Relaxed structures: P63/mmc Ti2GaC(0001) on F-43m BN(100)

5 cells of Ti2GaC(0001) on 6 of BN(100), with [1-100] along [01-1]; the film is strained by +0.0% and −3.8% in the plane and +1.1% along its normal. The learned potential PET-MAD placed the film on the substrate, for up to three pairs of terminations. DFT then relaxed up to 6 Å on each side of the interface, with the rest of the substrate held and the rest of the film rigid, and the same atoms of each slab alone.

The interface (48 B, 10 C, 10 Ga, 48 N and 20 Ti atoms), relaxed in r2SCAN+rVV10:
136
Lattice="0 5.1061 0 -7.6592 -2.5531 0 0 0 40.32" pbc="T T F"
N -5.109 -1.272 6.676
N -2.555 1.281 6.676
N -0.002 3.834 6.676
B -6.102 -1.276 7.629
B -4.116 -1.275 7.629
B -6.669 1.278 7.629
B -3.549 1.277 7.629
B -1.563 1.278 7.629
B -0.996 3.83 7.629
N -6.384 0 8.454
N -3.83 0 8.454
N -1.278 0 8.454
N -6.383 2.553 8.454
N -3.831 2.553 8.454
N -1.277 2.553 8.454
B -5.106 0.021 9.378
B -2.553 -0.02 9.379
B 0 0.021 9.378
B -5.106 2.533 9.379
B 0 2.533 9.379
B -2.553 2.574 9.378
N -5.107 -1.276 10.259
N -5.107 1.276 10.269
N -2.554 1.277 10.259
N -0.001 1.276 10.269
N -2.554 3.829 10.269
N -0.001 3.83 10.259
B -6.383 -1.277 11.168
B -3.83 -1.276 11.168
B -6.383 1.276 11.168
B -3.83 1.276 11.168
B -1.276 1.276 11.168
B -1.276 3.83 11.168
N -6.383 0 12.071
N -3.83 0 12.071
N -1.276 0 12.071
N -6.383 2.553 12.071
N -3.83 2.553 12.071
N -1.276 2.553 12.071
B -5.106 0 12.974
B -2.553 0 12.974
B 0 0 12.974
B -5.106 2.553 12.974
B -2.553 2.553 12.974
B 0 2.553 12.974
N -5.106 -1.276 13.876
N -5.106 1.276 13.876
N -2.553 1.276 13.876
N 0 1.277 13.876
N -2.553 3.83 13.876
N 0 3.83 13.876
B -6.383 -1.277 14.779
B -3.83 -1.277 14.779
B -6.383 1.276 14.779
B -3.83 1.276 14.779
B -1.276 1.276 14.779
B -1.276 3.83 14.779
N -6.383 0 15.682
N -3.83 0 15.682
N -1.276 0 15.682
N -6.383 2.553 15.682
N -3.83 2.553 15.682
N -1.276 2.553 15.682
B -5.106 0 16.584
B -2.553 0 16.584
B 0 0 16.584
B -5.106 2.553 16.584
B -2.553 2.553 16.584
B 0 2.553 16.584
N -7.652 -1.276 17.485
N -5.104 -1.272 17.486
N -7.652 1.273 17.482
N -5.099 1.278 17.498
N -2.555 1.273 17.48
N -2.551 3.83 17.485
B -6.374 -1.261 18.39
B -3.832 -1.266 18.389
B -6.386 1.276 18.393
B -3.817 1.274 18.394
B -1.28 1.263 18.371
B -1.267 3.817 18.372
N -6.386 0.009 19.324
N -3.828 0.007 19.321
N -1.28 -0.03 19.273
N -1.273 2.524 19.269
N -6.387 2.573 19.294
N -3.816 2.568 19.294
B -0.032 0.092 20.143
B -5.102 2.49 20.14
B -2.517 2.644 20.145
B -2.54 -0.087 20.178
B -5.106 0.118 20.209
B -0.015 2.468 20.18
N -0.091 1.219 21.098
N -5.1 1.42 21.106
N -2.455 3.773 21.098
Ti -2.007 0.186 22.46
Ti -6.614 2.728 22.479
Ti -3.596 2.731 22.474
Ti -0.546 2.739 22.46
Ti -5.109 0.194 22.607
C -2.051 1.908 23.637
C -0.501 4.461 23.639
C -6.652 -0.667 23.69
C -3.56 -0.667 23.689
C -5.106 1.888 23.785
Ti -5.108 -1.513 24.848
Ti -6.669 1.039 24.846
Ti -3.545 1.036 24.841
Ti -0.52 1.052 24.835
Ti -2.036 3.604 24.836
Ga -5.104 0.224 27.037
Ga -2.041 0.224 27.037
Ga -6.636 2.777 27.037
Ga -3.572 2.777 27.037
Ga -0.509 2.777 27.037
Ti -5.105 -1.49 29.212
Ti -6.637 1.063 29.212
Ti -3.574 1.063 29.212
Ti -0.51 1.063 29.212
Ti -2.042 3.616 29.212
C -6.637 -0.648 30.368
C -3.573 -0.648 30.368
C -5.105 1.905 30.368
C -2.041 1.905 30.368
C -0.509 4.458 30.368
Ti -5.105 0.198 31.538
Ti -2.041 0.198 31.538
Ti -6.637 2.751 31.538
Ti -3.573 2.751 31.538
Ti -0.509 2.751 31.538
Ga -5.101 -1.514 33.69
Ga -6.633 1.039 33.69
Ga -3.57 1.039 33.69
Ga -0.506 1.039 33.69
Ga -2.038 3.592 33.69

The strained slab of P63/mmc Ti2GaC(0001) alone (10 C, 10 Ga and 20 Ti atoms), relaxed in r2SCAN+rVV10:
40
Lattice="0 5.1061 0 -7.6592 -2.5531 0 0 0 25.6" pbc="T T F"
Ti -5.106 0.185 7.199
Ti -2.042 0.184 7.199
Ti -6.638 2.737 7.199
Ti -3.574 2.738 7.199
Ti -0.511 2.738 7.199
C -6.639 -0.66 8.349
C -3.575 -0.66 8.349
C -5.107 1.893 8.349
C -2.043 1.893 8.349
C -0.512 4.446 8.349
Ti -5.106 -1.505 9.523
Ti -6.638 1.048 9.523
Ti -3.574 1.048 9.523
Ti -0.51 1.048 9.523
Ti -2.042 3.601 9.523
Ga -5.109 0.217 11.727
Ga -2.045 0.217 11.727
Ga -6.64 2.771 11.727
Ga -3.577 2.771 11.727
Ga -0.513 2.771 11.727
Ti -5.11 -1.496 13.903
Ti -6.642 1.057 13.903
Ti -3.578 1.056 13.903
Ti -0.514 1.056 13.903
Ti -2.046 3.61 13.903
C -6.641 -0.654 15.059
C -3.578 -0.654 15.059
C -5.109 1.899 15.059
C -2.046 1.899 15.059
C -0.514 4.452 15.059
Ti -5.109 0.191 16.229
Ti -2.045 0.191 16.229
Ti -6.641 2.744 16.229
Ti -3.577 2.744 16.229
Ti -0.514 2.744 16.229
Ga -5.106 -1.52 18.381
Ga -6.638 1.033 18.381
Ga -3.574 1.033 18.381
Ga -0.51 1.033 18.381
Ga -2.042 3.586 18.381

The interface (48 B, 10 C, 10 Ga, 48 N and 20 Ti atoms), relaxed in r2SCAN+rVV10:
136
Lattice="0 5.1061 0 -7.6592 -2.5531 0 0 0 40.32" pbc="T T F"
B -5.109 0.002 6.996
B -0.003 0.002 6.996
B -2.556 2.555 6.996
N -5.107 -1.267 7.377
N -5.107 1.27 7.38
N -2.554 1.286 7.377
N -0.001 1.27 7.38
N -2.554 3.823 7.38
N -0.001 3.839 7.377
B -6.383 -1.276 8.284
B -3.829 -1.276 8.284
B -6.382 1.277 8.284
B -3.83 1.277 8.284
B -1.276 1.277 8.284
B -1.277 3.83 8.284
N -6.395 0 9.191
N -3.817 0 9.192
N -1.289 0 9.191
N -6.37 2.553 9.192
N -3.842 2.553 9.191
N -1.264 2.553 9.192
B -7.658 0.001 10.099
B -5.106 0 10.098
B -2.552 0.001 10.099
B 0 0 10.098
B -5.105 2.554 10.099
B -2.553 2.553 10.098
N -5.106 -1.276 10.988
N -5.106 1.276 10.988
N -2.553 1.276 10.988
N 0 1.277 10.988
N -2.553 3.83 10.988
N 0 3.83 10.988
B -6.383 -1.277 11.891
B -3.83 -1.276 11.891
B -6.383 1.276 11.891
B -3.83 1.276 11.891
B -1.276 1.276 11.891
B -1.276 3.83 11.891
N -6.383 0 12.793
N -3.83 0 12.793
N -1.276 0 12.793
N -6.383 2.553 12.793
N -3.83 2.553 12.793
N -1.276 2.553 12.793
B -5.106 0 13.696
B -2.553 0 13.696
B 0 0 13.696
B -5.106 2.553 13.696
B -2.553 2.553 13.696
B 0 2.553 13.696
N -5.106 -1.276 14.599
N -5.106 1.276 14.599
N -2.553 1.276 14.599
N 0 1.277 14.599
N -2.553 3.83 14.599
N 0 3.83 14.599
B -6.383 -1.277 15.501
B -3.83 -1.277 15.501
B -6.383 1.276 15.501
B -3.83 1.276 15.501
B -1.276 1.276 15.501
B -1.276 3.83 15.501
N -6.383 0 16.404
N -3.83 0 16.404
N -1.276 0 16.404
N -6.383 2.553 16.404
N -3.83 2.553 16.404
N -1.276 2.553 16.404
B -5.099 -0.01 17.297
B -2.553 0.006 17.326
B -5.095 2.554 17.297
B -2.553 2.563 17.321
B -0.011 2.554 17.297
B -0.007 5.096 17.298
N -5.093 -1.281 18.195
N -5.096 1.264 18.18
N -2.553 1.3 18.231
N -0.009 1.263 18.182
N -0.013 3.825 18.196
N -2.552 3.833 18.25
B -6.395 -1.304 19.054
B -6.369 1.249 19.054
B -3.876 1.317 19.127
B -1.232 1.316 19.128
B -3.829 -1.262 19.17
B -1.276 3.842 19.172
N -6.334 -0.055 19.92
N -6.431 2.497 19.919
N -3.936 2.559 20.047
N -1.173 2.557 20.047
N -3.805 0.018 20.089
N -1.3 0.014 20.094
B -2.553 0.497 20.538
B -7.509 0.1 20.649
B -5.258 2.663 20.647
Ti -5.659 -0.42 21.987
Ti -7.113 2.138 21.984
Ti -3.993 2.027 22.201
Ti -1.112 2.03 22.2
Ti -2.547 -0.526 22.345
C -4.105 -1.355 23.341
C -7.147 -1.344 23.29
C -5.613 1.211 23.288
C -0.997 3.75 23.345
C -2.552 1.15 23.517
Ti -4.138 0.339 24.52
Ti -0.964 0.342 24.52
Ti -7.129 0.358 24.456
Ti -5.631 2.912 24.454
Ti -2.55 2.897 24.539
Ga -5.617 -0.48 26.708
Ga -2.553 -0.48 26.708
Ga -7.148 2.073 26.708
Ga -4.085 2.073 26.708
Ga -1.021 2.073 26.708
Ti -7.15 0.359 28.883
Ti -4.086 0.359 28.883
Ti -1.022 0.359 28.883
Ti -5.618 2.912 28.883
Ti -2.554 2.912 28.883
C -7.149 -1.352 30.039
C -4.086 -1.352 30.039
C -5.617 1.201 30.039
C -2.554 1.201 30.039
C -1.022 3.754 30.039
Ti -5.617 -0.507 31.209
Ti -2.553 -0.507 31.209
Ti -7.149 2.046 31.209
Ti -4.085 2.046 31.209
Ti -1.022 2.046 31.209
Ga -7.146 0.335 33.361
Ga -4.082 0.335 33.361
Ga -1.018 0.335 33.361
Ga -5.614 2.888 33.361
Ga -2.55 2.888 33.361
